Relaxed structures: InAs/In0.25Al0.125Ga0.625As on In0.625Al0.375As(001)

Each layer is strained to the substrate's lattice, and an alloy is one quasirandom cell.

Bulk In0.25Al0.125Ga0.625As, strained in its (001) plane (2 Al, 16 As, 10 Ga and 4 In atoms), relaxed in r2SCAN+rVV10:
32
Lattice="8.3835 0 0 0 8.3835 0 0 0 11.1972" pbc="T T T"
Ga 0.015 4.214 0.669
Al 4.175 4.212 0.662
In 0.02 8.367 0.682
In 4.17 8.366 0.676
As 6.297 4.284 1.989
As 2.082 4.189 2.074
As 6.285 8.284 2.19
As 2.096 0.002 2.276
Al 2.075 2.143 3.532
In 6.308 2.147 3.526
Ga 2.079 6.236 3.524
Ga 6.306 6.229 3.518
As 4.194 6.182 4.843
As 4.094 2.203 4.918
As 0.001 6.271 4.927
As 0.094 2.101 5.005
Ga 0.016 4.203 6.318
Ga 4.174 4.209 6.309
Ga 0.019 8.364 6.342
In 4.179 8.367 6.323
As 6.286 4.193 7.645
As 2.096 4.208 7.673
As 6.38 0.001 7.776
As 2.008 8.376 7.804
Ga 2.079 2.149 9.079
Ga 6.304 2.147 9.071
Ga 2.081 6.242 9.071
Ga 6.304 6.24 9.063
As 4.192 2.189 10.42
As 8.382 2.202 10.445
As 0.011 6.186 10.414
As 4.182 6.195 10.391

A superlattice of the two layers (4 Al, 48 As, 13 Ga and 31 In atoms), relaxed in r2SCAN:
96
Lattice="8.3835 0 0 0 8.3835 0 0 0 35.5898" pbc="T T T"
In 0.018 8.354 0.809
In 4.17 8.356 0.813
In 0.021 4.214 0.863
In 4.17 4.215 0.868
As 2.094 4.212 2.442
As 6.288 4.192 2.394
As 2.093 8.358 2.402
As 6.287 8.378 2.357
In 6.287 2.083 3.941
In 6.287 6.295 3.947
In 2.094 2.083 3.954
In 2.094 6.296 4
As 4.194 2.092 5.513
As 8.378 2.092 5.514
As 4.205 6.289 5.531
As 8.368 6.29 5.531
In 4.194 0.004 7.084
In 8.378 0.004 7.083
In 4.194 4.186 7.084
In 8.378 4.187 7.083
As 2.094 0 8.638
As 6.287 0.001 8.644
As 2.094 4.191 8.648
As 6.287 4.191 8.654
In 2.093 2.089 10.205
In 6.287 2.089 10.207
In 2.093 6.294 10.208
In 6.287 6.295 10.21
As 4.192 2.08 11.763
As 8.38 2.079 11.768
As 4.19 6.305 11.771
As 8.381 6.305 11.776
In 4.196 4.188 13.297
In 8.377 4.188 13.303
In 4.195 0.006 13.358
In 8.378 0.005 13.365
As 2.097 4.176 14.839
As 2.098 0.017 14.927
As 6.283 0.006 14.945
As 6.284 4.189 14.859
In 2.1 6.25 16.408
In 2.099 2.137 16.469
In 6.282 2.136 16.474
In 6.281 6.251 16.458
As 0.002 2.192 18.037
As 0.024 6.199 17.984
As 4.165 6.186 18.003
As 4.189 2.2 18.055
Ga 0.022 4.22 19.431
Al 4.17 4.217 19.461
In 0.026 8.364 19.465
In 4.163 8.363 19.468
As 6.305 4.289 20.763
As 2.075 4.191 20.859
As 6.288 8.28 20.967
As 2.093 0.001 21.065
Al 2.072 2.145 22.311
In 6.313 2.149 22.294
Ga 2.077 6.235 22.307
Ga 6.312 6.229 22.295
As 4.197 6.182 23.617
As 4.098 2.204 23.685
As 0.001 6.271 23.704
As 0.093 2.101 23.778
Ga 0.017 4.203 25.088
Ga 4.176 4.209 25.078
Ga 0.02 8.365 25.112
In 4.182 8.369 25.091
As 2.097 4.207 26.437
As 6.288 4.193 26.411
As 6.383 0.001 26.545
As 2.008 8.375 26.57
Ga 6.309 2.149 27.833
Ga 2.079 2.151 27.84
Ga 2.081 6.239 27.834
Ga 6.308 6.237 27.827
As 4.184 6.195 29.146
As 0.001 2.21 29.21
As 4.195 2.191 29.172
As 0.013 6.18 29.182
Ga 0.019 4.214 30.648
Al 4.178 4.211 30.606
In 0.021 8.371 30.629
In 4.172 8.369 30.618
As 2.109 4.187 32.034
As 6.279 4.28 31.953
As 6.285 8.289 32.129
As 2.1 0.004 32.209
Al 2.097 2.132 33.481
In 6.285 2.139 33.488
Ga 2.099 6.246 33.466
Ga 6.285 6.24 33.461
As -0.001 6.256 34.81
As 4.192 6.257 34.817
As 0.105 2.119 34.903
As 4.085 2.119 34.909
